Relaxed point defects in HfSSe (P3m1)

Each is one defect in a periodic cell, named by the atoms that it adds and removes. Nearby atoms may have rearranged, and its site needn't be the most stable one. Unless it was free, the lattice is the bulk crystal's, which may come from another functional.

Cl in place of one S atom (ClHf18S17Se18, charge +1), relaxed in r2SCAN+rVV10:
54
Lattice="11.0712 0 0 5.5356 9.5879 0 0 0 12.1008" pbc="T T T"
Hf 5.546 3.187 0.055
Hf 7.403 6.411 0.064
Hf 14.754 6.413 0.06
S 3.662 2.141 1.377
S 7.419 2.135 1.376
Cl 11.069 2.129 1.391
S 5.538 5.329 1.406
S 9.235 5.294 1.376
S 12.913 5.297 1.378
S 7.357 8.55 1.378
S 11.075 8.527 1.383
S 14.786 8.556 1.379
Se 5.539 1.066 4.45
Se 11.074 4.262 4.448
Se 5.54 7.461 4.45
Se 12.919 7.459 4.45
Se 1.848 1.066 4.452
Se 9.229 1.067 4.454
Se 3.693 4.261 4.451
Se 7.385 4.262 4.451
Se 9.23 7.459 4.451
Hf 3.699 6.4 6.048
Hf 0.007 0.005 6.056
Hf 3.699 0.008 6.055
Hf 7.385 0.006 6.055
Hf 1.852 3.204 6.055
Hf 5.544 3.202 6.05
Hf 9.233 3.203 6.056
Hf 7.39 6.399 6.051
Hf 11.079 6.397 6.052
S 3.693 2.133 7.437
S 7.384 2.132 7.437
S 11.074 2.131 7.436
S 5.537 5.327 7.432
S 9.228 5.329 7.438
S 12.92 5.328 7.436
S 7.384 8.523 7.437
S 11.074 8.521 7.438
S 14.763 8.523 7.436
Se 1.834 1.079 10.497
Se 5.537 1.081 10.506
Se 9.238 1.074 10.489
Se 11.075 4.246 10.502
Se 3.736 4.29 10.485
Se 7.345 4.288 10.49
Se 5.539 7.415 10.493
Se 9.221 7.454 10.509
Se 12.929 7.451 10.506
Hf 1.955 3.262 11.991
Hf 9.142 3.256 11.997
Hf 5.542 9.496 11.998
Hf 3.705 0.003 12.095
Hf 7.383 0.004 12.088
Hf 11.08 6.413 12.098
